Relaxed structures from a DFT study of an adlayer of MeCp on Si-terminated PtSi(011) (axes b < a < c)

They can include metastable forms and reference structures, such as a clean host or a free molecule. Learned potentials proposed many of the starting structures, and made any amorphous part.

A slab (C12H14Pt48Si48), relaxed in rev-vdW-DF2 with the first 48 atoms held:
122
Lattice="13.2958 0 0 -5.9615 11.8844 0 0 0 27.5" pbc="T T F"
Si 6.135 1.099 6
Si 12.101 1.52 6
Si 1.321 4.07 6
Si 7.286 4.491 6
Si -3.494 7.041 6
Si 2.472 7.462 6
Si 4.988 10.012 6
Si -2.342 10.433 6
Pt 3.877 0.831 6.859
Pt 8.06 2.352 6.859
Pt -0.938 3.802 6.859
Pt 3.245 5.323 6.859
Pt 7.544 6.773 6.859
Pt -1.569 8.294 6.859
Pt 2.729 9.744 6.859
Pt 6.912 11.265 6.859
Pt 10.164 0.376 7.21
Pt 1.167 1.826 7.21
Pt 5.35 3.347 7.21
Pt 9.648 4.797 7.21
Pt 0.535 6.318 7.21
Pt 4.834 7.768 7.21
Pt -4.279 9.289 7.21
Pt 0.019 10.739 7.21
Si 7.906 0.108 8.069
Si 10.422 2.658 8.069
Si 3.091 3.079 8.069
Si 5.607 5.629 8.069
Si -1.723 6.051 8.069
Si 0.793 8.601 8.069
Si 6.758 9.022 8.069
Si -4.021 11.572 8.069
Si 4.608 0.151 9.099
Si 7.124 2.701 9.099
Si -0.206 3.122 9.099
Si 2.31 5.672 9.099
Si 8.275 6.093 9.099
Si -2.505 8.643 9.099
Si 3.461 9.065 9.099
Si 5.977 11.615 9.099
Pt 0.567 0.984 9.958
Pt 4.866 2.433 9.958
Pt 9.049 3.955 9.958
Pt 0.051 5.405 9.958
Pt 4.234 6.926 9.958
Pt 8.533 8.376 9.958
Pt -0.58 9.897 9.958
Pt 3.719 11.347 9.958
Pt 11.164 1.961 10.246
Pt 6.944 0.464 10.254
Pt 2.13 3.437 10.275
Pt 6.356 4.937 10.262
Pt -2.679 6.415 10.263
Pt 1.549 7.907 10.271
Pt 5.802 9.373 10.26
Pt -3.249 10.883 10.252
Si 7.789 10.572 11.031
Si 2.852 1.306 11.123
Si 8.913 1.648 11.101
Si -1.935 4.259 11.097
Si 4.123 4.612 11.137
Si 6.505 7.23 11.141
Si -0.683 7.588 11.114
Si 1.687 10.21 11.136
Si -0.474 1.24 12.269
Si 5.508 1.667 12.296
Si 8.011 4.228 12.287
Si 0.712 4.601 12.305
Si 3.226 7.149 12.302
Si 9.194 7.576 12.281
Si -1.573 10.148 12.284
Si 4.319 10.535 12.279
Pt 10.474 0.975 13.01
Pt 10.013 5.398 13.011
Pt -3.927 9.893 12.963
Pt 0.386 11.369 13.034
Pt 1.505 2.407 13.077
Pt 5.72 3.975 13.068
Pt 0.891 6.904 13.067
Pt 5.194 8.357 13.053
Pt 6.64 10.831 13.076
Pt 3.565 0.429 13.213
Pt 7.816 1.927 13.213
Pt -1.256 3.383 13.247
Pt 3.01 4.855 13.228
Pt -1.796 7.871 13.196
Pt 2.402 9.315 13.221
Pt 7.249 6.414 13.277
Si 1.271 0.089 14.082
Si 9.75 3.177 14.093
Si -1.037 5.728 14.1
Si 7.476 8.763 14.098
Si 2.643 11.628 14.149
Si 3.796 2.705 14.183
Si 4.943 6.115 14.199
Si 0.135 9.11 14.189
C -1.425 3.493 15.52
H -0.736 2.719 15.87
C 10.397 3.324 15.913
C -1.054 4.941 15.876
H -2.4 10.471 15.975
H -2.905 8.763 16.057
C -4.994 11.538 16.107
C 7.644 9.287 16.159
C -4.518 10.175 16.223
H 12.122 0.427 16.32
H 7.916 4.81 16.309
C 6.451 10.151 16.341
C 6.83 11.452 16.308
H -0.073 5.06 16.364
C -3.11 9.772 16.445
H 5.428 9.779 16.379
H 10.155 2.391 16.453
H 1.559 0.451 16.578
C 10.022 4.586 16.617
C -2.241 5.458 16.615
H 7.714 8.295 16.622
H -2.285 6.468 17.03
C 8.646 4.809 17.141
H -2.899 9.765 17.531
H 8.563 5.769 17.671
H 8.339 4.003 17.827

A slab (C18H21Pt48Si48), relaxed in rev-vdW-DF2 with the first 48 atoms held:
135
Lattice="13.2958 0 0 -5.9615 11.8844 0 0 0 27.5" pbc="T T F"
Si 6.135 1.099 6
Si 12.101 1.52 6
Si 1.321 4.07 6
Si 7.286 4.491 6
Si -3.494 7.041 6
Si 2.472 7.462 6
Si 4.988 10.012 6
Si -2.342 10.433 6
Pt 3.877 0.831 6.859
Pt 8.06 2.352 6.859
Pt -0.938 3.802 6.859
Pt 3.245 5.323 6.859
Pt 7.544 6.773 6.859
Pt -1.569 8.294 6.859
Pt 2.729 9.744 6.859
Pt 6.912 11.265 6.859
Pt 10.164 0.376 7.21
Pt 1.167 1.826 7.21
Pt 5.35 3.347 7.21
Pt 9.648 4.797 7.21
Pt 0.535 6.318 7.21
Pt 4.834 7.768 7.21
Pt -4.279 9.289 7.21
Pt 0.019 10.739 7.21
Si 7.906 0.108 8.069
Si 10.422 2.658 8.069
Si 3.091 3.079 8.069
Si 5.607 5.629 8.069
Si -1.723 6.051 8.069
Si 0.793 8.601 8.069
Si 6.758 9.022 8.069
Si -4.021 11.572 8.069
Si 4.608 0.151 9.099
Si 7.124 2.701 9.099
Si -0.206 3.122 9.099
Si 2.31 5.672 9.099
Si 8.275 6.093 9.099
Si -2.505 8.643 9.099
Si 3.461 9.065 9.099
Si 5.977 11.615 9.099
Pt 0.567 0.984 9.958
Pt 4.866 2.433 9.958
Pt 9.049 3.955 9.958
Pt 0.051 5.405 9.958
Pt 4.234 6.926 9.958
Pt 8.533 8.376 9.958
Pt -0.58 9.897 9.958
Pt 3.719 11.347 9.958
Pt 11.175 1.954 10.247
Pt 5.796 9.378 10.245
Pt 6.945 0.472 10.255
Pt 2.133 3.44 10.264
Pt 6.354 4.931 10.255
Pt -2.686 6.414 10.259
Pt 1.543 7.895 10.259
Pt -3.266 10.88 10.273
Si 2.852 1.303 11.125
Si 8.917 1.663 11.082
Si -1.943 4.261 11.089
Si 4.124 4.603 11.141
Si 6.516 7.226 11.108
Si -0.708 7.596 11.101
Si 1.718 10.201 11.096
Si 7.772 10.572 11.093
Si -0.453 1.184 12.276
Si 5.51 1.668 12.287
Si 8.03 4.217 12.28
Si 0.697 4.568 12.296
Si 3.205 7.1 12.289
Si 9.198 7.585 12.282
Si -1.601 10.157 12.275
Si 4.345 10.501 12.281
Pt 10.469 0.942 12.964
Pt 1.533 2.383 13.042
Pt 10.019 5.401 13.029
Pt 0.845 6.876 13.008
Pt 5.2 8.308 12.983
Pt -3.921 9.891 13.04
Pt 0.391 11.345 13.001
Pt 5.729 3.963 13.055
Pt 3.599 0.442 13.227
Pt 7.818 1.94 13.198
Pt -1.259 3.335 13.212
Pt 2.99 4.827 13.225
Pt 7.249 6.386 13.237
Pt -1.801 7.886 13.225
Pt 2.414 9.268 13.224
Pt 6.631 10.79 13.213
Si 1.318 0.142 14.097
Si 9.759 3.163 14.091
Si -1.05 5.703 14.093
Si 7.491 8.677 14.11
Si 0.138 9.126 14.1
Si 2.623 11.648 14.054
Si 3.825 2.719 14.223
Si 4.938 6.093 14.165
C -1.368 3.412 15.46
C 2.301 9.404 15.479
C 6.726 10.745 15.458
H -0.673 2.634 15.787
C -0.989 4.851 15.845
H 2.99 8.621 15.814
C 2.682 10.856 15.824
H 5.719 11.025 15.785
C -5.447 11.722 15.845
C 10.468 3.231 15.894
C 0.837 9.245 15.908
C 7.207 9.36 15.906
H 0.163 0.786 16.283
H 0.017 4.953 16.284
H 3.673 10.968 16.294
H 10.249 2.27 16.393
H 0.608 8.305 16.441
H 6.438 8.732 16.389
H -1.621 10.625 16.378
H 8.01 4.678 16.514
H -3.794 7.769 16.572
C 0.49 10.502 16.632
C 1.52 11.375 16.602
C 10.131 4.449 16.687
C -2.133 5.324 16.676
C 8.434 9.606 16.716
C -4.529 10.916 16.697
H 7.441 0.506 17.002
H -2.149 6.306 17.152
C -0.872 10.725 17.184
H -3.649 11.341 17.182
C 8.784 4.615 17.302
C -4.126 8.48 17.35
H -0.976 11.724 17.63
H 8.524 3.747 17.93
H 8.721 5.522 17.917
H -3.245 8.823 17.909
H -1.123 9.968 17.948
H 8.516 7.915 18.036

A slab (C18H21Pt48Si48), relaxed in rev-vdW-DF2 with the first 48 atoms held:
135
Lattice="13.2958 0 0 -5.9615 11.8844 0 0 0 27.5" pbc="T T F"
Si 6.135 1.099 6
Si 12.101 1.52 6
Si 1.321 4.07 6
Si 7.286 4.491 6
Si -3.494 7.041 6
Si 2.472 7.462 6
Si 4.988 10.012 6
Si -2.342 10.433 6
Pt 3.877 0.831 6.859
Pt 8.06 2.352 6.859
Pt -0.938 3.802 6.859
Pt 3.245 5.323 6.859
Pt 7.544 6.773 6.859
Pt -1.569 8.294 6.859
Pt 2.729 9.744 6.859
Pt 6.912 11.265 6.859
Pt 10.164 0.376 7.21
Pt 1.167 1.826 7.21
Pt 5.35 3.347 7.21
Pt 9.648 4.797 7.21
Pt 0.535 6.318 7.21
Pt 4.834 7.768 7.21
Pt -4.279 9.289 7.21
Pt 0.019 10.739 7.21
Si 7.906 0.108 8.069
Si 10.422 2.658 8.069
Si 3.091 3.079 8.069
Si 5.607 5.629 8.069
Si -1.723 6.051 8.069
Si 0.793 8.601 8.069
Si 6.758 9.022 8.069
Si -4.021 11.572 8.069
Si 4.608 0.151 9.099
Si 7.124 2.701 9.099
Si -0.206 3.122 9.099
Si 2.31 5.672 9.099
Si 8.275 6.093 9.099
Si -2.505 8.643 9.099
Si 3.461 9.065 9.099
Si 5.977 11.615 9.099
Pt 0.567 0.984 9.958
Pt 4.866 2.433 9.958
Pt 9.049 3.955 9.958
Pt 0.051 5.405 9.958
Pt 4.234 6.926 9.958
Pt 8.533 8.376 9.958
Pt -0.58 9.897 9.958
Pt 3.719 11.347 9.958
Pt 6.948 0.467 10.248
Pt 11.166 1.954 10.245
Pt 2.13 3.445 10.254
Pt 6.356 4.917 10.258
Pt -2.682 6.417 10.267
Pt 1.541 7.9 10.269
Pt 5.798 9.387 10.252
Pt -3.269 10.869 10.253
Si 2.867 1.294 11.086
Si 8.918 1.64 11.121
Si -1.949 4.262 11.083
Si 4.103 4.629 11.099
Si 6.529 7.23 11.089
Si -0.692 7.587 11.13
Si 1.689 10.207 11.131
Si 7.77 10.573 11.09
Si -0.464 1.221 12.271
Si 5.499 1.614 12.303
Si 8.003 4.172 12.288
Si 0.686 4.617 12.29
Si 3.183 7.179 12.282
Si 9.168 7.545 12.287
Si -1.584 10.11 12.276
Si 4.33 10.543 12.291
Pt 10.49 0.961 13.01
Pt 1.532 2.416 13.003
Pt 5.651 3.912 13.03
Pt 9.999 5.372 13.014
Pt 5.186 8.368 12.99
Pt -3.969 9.852 12.978
Pt 0.392 11.339 13.008
Pt 0.864 6.907 13.088
Pt 3.551 0.356 13.2
Pt 7.814 1.907 13.243
Pt -1.252 3.368 13.204
Pt 2.991 4.906 13.214
Pt 7.205 6.327 13.224
Pt -1.829 7.864 13.214
Pt 2.391 9.322 13.23
Pt 6.655 10.851 13.2
Si 1.277 0.182 14.108
Si 3.734 2.73 14.091
Si 9.768 3.15 14.125
Si -1.079 5.719 14.107
Si 4.926 6.152 14.096
Si 7.423 8.696 14.06
Si 0.111 9.097 14.204
Si 2.646 11.625 14.173
C 3.479 0.43 15.441
C -1.324 3.438 15.448
C 7.064 6.473 15.488
H -0.57 2.695 15.715
H -1.749 11.553 15.729
C 3.807 1.881 15.838
H 7.763 5.696 15.8
C 7.445 7.917 15.837
C 2.045 0.185 15.91
C 10.547 3.164 15.922
C -1.013 4.885 15.857
C 5.602 6.304 15.908
H 4.815 2.007 16.267
H 10.379 2.157 16.343
H -0.008 5.025 16.288
H 3.124 7.75 16.327
H 8.437 8.028 16.306
H -4.095 11.066 16.334
H 5.377 5.37 16.454
C 5.236 7.569 16.613
C 6.269 8.441 16.591
C 2.675 2.281 16.729
C -2.155 5.273 16.739
C 1.711 1.334 16.797
C 10.191 4.311 16.803
H -0.407 1.025 17.042
H 8.074 3.987 17.019
H 6.222 9.461 16.981
C 3.865 7.795 17.147
H 2.635 3.244 17.245
H -2.211 6.237 17.249
C 0.475 1.331 17.632
C 8.945 4.295 17.623
H 3.772 8.777 17.632
H 3.583 7.013 17.872
H 0.272 2.311 18.085
H 8.732 5.272 18.08
H 0.57 0.59 18.445
H 9.033 3.549 18.431

A slab (C18H21Pt48Si48), relaxed in rev-vdW-DF2 with the first 48 atoms held:
135
Lattice="13.2958 0 0 -5.9615 11.8844 0 0 0 27.5" pbc="T T F"
Si 6.135 1.099 6
Si 12.101 1.52 6
Si 1.321 4.07 6
Si 7.286 4.491 6
Si -3.494 7.041 6
Si 2.472 7.462 6
Si 4.988 10.012 6
Si -2.342 10.433 6
Pt 3.877 0.831 6.859
Pt 8.06 2.352 6.859
Pt -0.938 3.802 6.859
Pt 3.245 5.323 6.859
Pt 7.544 6.773 6.859
Pt -1.569 8.294 6.859
Pt 2.729 9.744 6.859
Pt 6.912 11.265 6.859
Pt 10.164 0.376 7.21
Pt 1.167 1.826 7.21
Pt 5.35 3.347 7.21
Pt 9.648 4.797 7.21
Pt 0.535 6.318 7.21
Pt 4.834 7.768 7.21
Pt -4.279 9.289 7.21
Pt 0.019 10.739 7.21
Si 7.906 0.108 8.069
Si 10.422 2.658 8.069
Si 3.091 3.079 8.069
Si 5.607 5.629 8.069
Si -1.723 6.051 8.069
Si 0.793 8.601 8.069
Si 6.758 9.022 8.069
Si -4.021 11.572 8.069
Si 4.608 0.151 9.099
Si 7.124 2.701 9.099
Si -0.206 3.122 9.099
Si 2.31 5.672 9.099
Si 8.275 6.093 9.099
Si -2.505 8.643 9.099
Si 3.461 9.065 9.099
Si 5.977 11.615 9.099
Pt 0.567 0.984 9.958
Pt 4.866 2.433 9.958
Pt 9.049 3.955 9.958
Pt 0.051 5.405 9.958
Pt 4.234 6.926 9.958
Pt 8.533 8.376 9.958
Pt -0.58 9.897 9.958
Pt 3.719 11.347 9.958
Pt 11.166 1.961 10.247
Pt 2.126 3.439 10.249
Pt 6.944 0.463 10.252
Pt 6.364 4.933 10.265
Pt -2.675 6.418 10.265
Pt 1.546 7.909 10.259
Pt 5.794 9.373 10.256
Pt -3.268 10.874 10.27
Si 2.877 1.29 11.087
Si 8.921 1.637 11.112
Si -1.939 4.258 11.11
Si 4.107 4.635 11.089
Si 6.52 7.239 11.123
Si -0.69 7.599 11.114
Si 1.691 10.209 11.14
Si 7.783 10.547 11.089
Si -0.478 1.192 12.284
Si 5.548 1.649 12.283
Si 8.032 4.21 12.277
Si 0.689 4.594 12.284
Si 3.208 7.151 12.291
Si 9.194 7.603 12.27
Si -1.571 10.152 12.29
Si 4.345 10.532 12.293
Pt 10.49 0.967 13.02
Pt 1.53 2.362 12.967
Pt 5.716 3.951 13.042
Pt 10.02 5.405 13.001
Pt 0.873 6.919 13.021
Pt 5.189 8.334 13.043
Pt -3.91 9.9 13.09
Pt 0.396 11.364 13.051
Pt 3.607 0.441 13.212
Pt 7.844 1.93 13.238
Pt 2.975 4.837 13.208
Pt 7.266 6.385 13.229
Pt -1.81 7.897 13.202
Pt 2.405 9.318 13.23
Pt 6.674 10.773 13.163
Pt -1.231 3.37 13.259
Si 1.314 0.159 14.077
Si 3.834 2.727 14.114
Si 9.778 3.193 14.11
Si -1.039 5.741 14.072
Si 4.985 6.087 14.098
Si 7.512 8.646 14.142
Si 0.136 9.099 14.207
Si 2.657 11.622 14.165
C -1.373 3.529 15.521
C 3.068 4.789 15.46
H 11.952 0.629 15.732
H 2.056 5.056 15.779
C 4.176 5.783 15.845
H -0.68 2.77 15.896
C 3.568 3.412 15.911
C 10.453 3.354 15.927
C -1.015 4.987 15.854
H -2.358 11.007 15.939
C 0.909 0.276 15.995
C 6.785 11.861 16.09
H 1.242 1.282 16.293
H 7.969 4.721 16.316
H -0.037 5.122 16.345
H 3.809 6.734 16.263
H 2.811 2.791 16.422
H 10.222 2.426 16.478
H 5.955 1.876 16.569
C 10.076 4.622 16.616
C -2.2 5.508 16.591
C 4.799 3.672 16.713
C 5.105 4.989 16.698
C 6.636 10.622 16.652
C -4.385 11.013 16.663
H 5.689 10.102 16.793
C -2.918 10.908 16.887
H -2.259 6.53 16.972
C 7.939 10.099 16.993
C 8.702 4.841 17.136
H 5.976 5.429 17.186
C 5.555 2.555 17.346
H -2.652 9.941 17.338
H 8.123 9.137 17.473
H 8.581 5.848 17.561
H -2.555 11.71 17.553
H 8.441 4.097 17.907
H 4.899 1.944 17.989
H 6.395 2.916 17.951

A slab (C18H21Pt48Si48), relaxed in rev-vdW-DF2 with the first 48 atoms held:
135
Lattice="13.2958 0 0 -5.9615 11.8844 0 0 0 27.5" pbc="T T F"
Si 6.135 1.099 6
Si 12.101 1.52 6
Si 1.321 4.07 6
Si 7.286 4.491 6
Si -3.494 7.041 6
Si 2.472 7.462 6
Si 4.988 10.012 6
Si -2.342 10.433 6
Pt 3.877 0.831 6.859
Pt 8.06 2.352 6.859
Pt -0.938 3.802 6.859
Pt 3.245 5.323 6.859
Pt 7.544 6.773 6.859
Pt -1.569 8.294 6.859
Pt 2.729 9.744 6.859
Pt 6.912 11.265 6.859
Pt 10.164 0.376 7.21
Pt 1.167 1.826 7.21
Pt 5.35 3.347 7.21
Pt 9.648 4.797 7.21
Pt 0.535 6.318 7.21
Pt 4.834 7.768 7.21
Pt -4.279 9.289 7.21
Pt 0.019 10.739 7.21
Si 7.906 0.108 8.069
Si 10.422 2.658 8.069
Si 3.091 3.079 8.069
Si 5.607 5.629 8.069
Si -1.723 6.051 8.069
Si 0.793 8.601 8.069
Si 6.758 9.022 8.069
Si -4.021 11.572 8.069
Si 4.608 0.151 9.099
Si 7.124 2.701 9.099
Si -0.206 3.122 9.099
Si 2.31 5.672 9.099
Si 8.275 6.093 9.099
Si -2.505 8.643 9.099
Si 3.461 9.065 9.099
Si 5.977 11.615 9.099
Pt 0.567 0.984 9.958
Pt 4.866 2.433 9.958
Pt 9.049 3.955 9.958
Pt 0.051 5.405 9.958
Pt 4.234 6.926 9.958
Pt 8.533 8.376 9.958
Pt -0.58 9.897 9.958
Pt 3.719 11.347 9.958
Pt 6.938 0.479 10.248
Pt 5.8 9.37 10.246
Pt 11.176 1.95 10.267
Pt 2.129 3.446 10.261
Pt 6.354 4.928 10.255
Pt -2.678 6.416 10.27
Pt 1.536 7.889 10.262
Pt -3.269 10.882 10.271
Si 1.709 10.207 11.033
Si 2.847 1.308 11.114
Si 8.925 1.654 11.082
Si -1.937 4.264 11.095
Si 4.126 4.597 11.144
Si 6.523 7.22 11.109
Si -0.697 7.588 11.14
Si 7.763 10.576 11.104
Si -0.464 1.191 12.288
Si 5.503 1.675 12.284
Si 8.045 4.216 12.282
Si 0.706 4.603 12.308
Si 3.229 7.086 12.29
Si 9.226 7.584 12.287
Si -1.608 10.132 12.276
Si 4.375 10.495 12.272
Pt 10.462 0.91 13.022
Pt 1.526 2.4 13.031
Pt 5.217 8.31 13.011
Pt -3.927 9.9 13.015
Pt 0.38 11.341 12.955
Pt 5.742 3.957 13.058
Pt 10.034 5.402 13.052
Pt 0.882 6.893 13.093
Pt 2.421 9.277 13.081
Pt 3.59 0.439 13.205
Pt 7.825 1.93 13.186
Pt -1.259 3.341 13.219
Pt 3.013 4.825 13.239
Pt 7.267 6.381 13.234
Pt 6.642 10.804 13.249
Pt -1.785 7.888 13.269
Si 2.562 11.584 14.041
Si 1.323 0.165 14.089
Si 9.764 3.159 14.095
Si -1.036 5.707 14.132
Si 7.51 8.675 14.106
Si 0.199 9.144 14.114
Si 3.824 2.704 14.219
Si 4.964 6.084 14.182
C -1.367 3.386 15.466
C 6.803 10.728 15.506
H -0.68 2.597 15.789
C 10.467 3.214 15.902
C -0.974 4.817 15.868
C 7.322 9.342 15.92
H 5.801 10.989 15.867
C -5.368 11.72 15.86
H 2.615 7.767 16.043
H 3.928 8.968 15.952
C 2.249 11.234 16.097
C 0.528 9.643 16.161
C 1.959 9.816 16.194
C 6.917 0.032 16.349
H 0.252 0.768 16.338
H 0.036 4.902 16.303
H 6.79 1.114 16.364
H 10.244 2.251 16.396
H -3.593 7.794 16.36
C 2.958 8.742 16.421
C -0.04 10.996 16.373
H -1.108 11.208 16.419
H 8.029 4.695 16.537
H 6.595 8.706 16.456
H 3.187 11.602 16.536
H 0.092 8.755 16.638
C -4.695 9.595 16.644
C -4.385 10.909 16.632
C 10.144 4.424 16.711
C -2.109 5.286 16.714
H -3.471 11.334 17.054
H -2.115 6.259 17.207
C -3.874 8.478 17.182
C 8.799 4.602 17.326
H 3.127 8.636 17.511
H -2.954 8.841 17.663
H 8.52 3.725 17.935
H 8.855 7.878 17.913
H 8.749 5.496 17.96

A slab (C24H28Pt48Si48), relaxed in rev-vdW-DF2 with the first 48 atoms held:
148
Lattice="13.2958 0 0 -5.9615 11.8844 0 0 0 27.5" pbc="T T F"
Si 6.135 1.099 6
Si 12.101 1.52 6
Si 1.321 4.07 6
Si 7.286 4.491 6
Si -3.494 7.041 6
Si 2.472 7.462 6
Si 4.988 10.012 6
Si -2.342 10.433 6
Pt 3.877 0.831 6.859
Pt 8.06 2.352 6.859
Pt -0.938 3.802 6.859
Pt 3.245 5.323 6.859
Pt 7.544 6.773 6.859
Pt -1.569 8.294 6.859
Pt 2.729 9.744 6.859
Pt 6.912 11.265 6.859
Pt 10.164 0.376 7.21
Pt 1.167 1.826 7.21
Pt 5.35 3.347 7.21
Pt 9.648 4.797 7.21
Pt 0.535 6.318 7.21
Pt 4.834 7.768 7.21
Pt -4.279 9.289 7.21
Pt 0.019 10.739 7.21
Si 7.906 0.108 8.069
Si 10.422 2.658 8.069
Si 3.091 3.079 8.069
Si 5.607 5.629 8.069
Si -1.723 6.051 8.069
Si 0.793 8.601 8.069
Si 6.758 9.022 8.069
Si -4.021 11.572 8.069
Si 4.608 0.151 9.099
Si 7.124 2.701 9.099
Si -0.206 3.122 9.099
Si 2.31 5.672 9.099
Si 8.275 6.093 9.099
Si -2.505 8.643 9.099
Si 3.461 9.065 9.099
Si 5.977 11.615 9.099
Pt 0.567 0.984 9.958
Pt 4.866 2.433 9.958
Pt 9.049 3.955 9.958
Pt 0.051 5.405 9.958
Pt 4.234 6.926 9.958
Pt 8.533 8.376 9.958
Pt -0.58 9.897 9.958
Pt 3.719 11.347 9.958
Pt 6.938 0.462 10.255
Pt 11.175 1.96 10.268
Pt 2.128 3.44 10.266
Pt 6.357 4.923 10.255
Pt -2.691 6.404 10.255
Pt 1.547 7.902 10.268
Pt 5.795 9.382 10.266
Pt -3.272 10.866 10.255
Si 2.865 1.287 11.096
Si 8.92 1.653 11.095
Si -1.944 4.258 11.099
Si 4.103 4.629 11.097
Si 6.532 7.229 11.096
Si -0.708 7.595 11.095
Si 1.723 10.2 11.099
Si 7.77 10.571 11.097
Si -0.445 1.232 12.276
Si 5.484 1.585 12.28
Si 8.008 4.131 12.279
Si 0.72 4.615 12.277
Si 3.222 7.174 12.276
Si 9.151 7.527 12.28
Si -1.621 10.073 12.279
Si 4.387 10.557 12.277
Pt 10.527 0.978 13.044
Pt 1.537 2.423 13.039
Pt 5.647 3.905 12.985
Pt 10.008 5.316 12.984
Pt 0.898 6.921 13.044
Pt 5.204 8.366 13.039
Pt -3.982 9.848 12.985
Pt 0.379 11.258 12.984
Pt 3.557 0.351 13.221
Pt 7.767 1.853 13.215
Pt -1.204 3.408 13.234
Pt 3.006 4.912 13.229
Pt 7.224 6.293 13.221
Pt -1.862 7.795 13.215
Pt 2.464 9.35 13.233
Pt 6.673 10.854 13.229
Si 1.284 0.195 14.113
Si 3.763 2.729 14.083
Si 9.799 3.106 14.083
Si -0.981 5.697 14.118
Si 4.951 6.137 14.113
Si 7.43 8.671 14.083
Si 0.171 9.048 14.083
Si 2.686 11.639 14.118
C 3.477 0.444 15.461
C 7.873 1.831 15.453
C 7.144 6.386 15.461
C -1.755 7.774 15.453
C 3.849 1.891 15.838
H 6.87 2.113 15.786
C 8.997 2.816 15.832
H 7.844 5.616 15.8
C 7.516 7.833 15.838
H -2.759 8.055 15.786
C -0.632 8.758 15.832
H -1.785 11.558 15.8
C 2.021 0.258 15.911
C 8.359 0.45 15.912
C 5.689 6.2 15.911
C -1.27 6.392 15.912
H 4.852 1.996 16.283
H 8.637 3.763 16.267
H 8.519 7.939 16.283
H -0.991 9.705 16.267
H 5.475 5.236 16.407
H -2.04 5.77 16.403
H -4.154 11.179 16.407
H 1.627 11.712 16.403
H -0.429 1.609 16.565
H 1.028 4.813 16.605
H 3.238 7.55 16.565
H 4.695 10.755 16.605
C 9.581 0.706 16.725
C 1.692 1.472 16.712
C 9.914 2.015 16.694
C 2.713 2.357 16.684
C -0.047 6.649 16.725
C 5.36 7.413 16.712
C 0.286 7.958 16.694
C 6.38 8.299 16.684
H 10.798 2.442 17.173
H 2.693 3.342 17.156
H 1.169 8.385 17.172
H 6.36 9.284 17.156
C 0.355 1.627 17.344
C 4.022 7.569 17.345
C 0.684 5.528 17.375
C 4.352 11.47 17.375
H 0.267 2.566 17.906
H 1.558 5.876 17.942
H 3.934 8.508 17.906
H 5.225 11.818 17.942
H 0.141 0.788 18.028
H 3.809 6.73 18.029
H 0.024 4.967 18.057
H 3.691 10.909 18.057
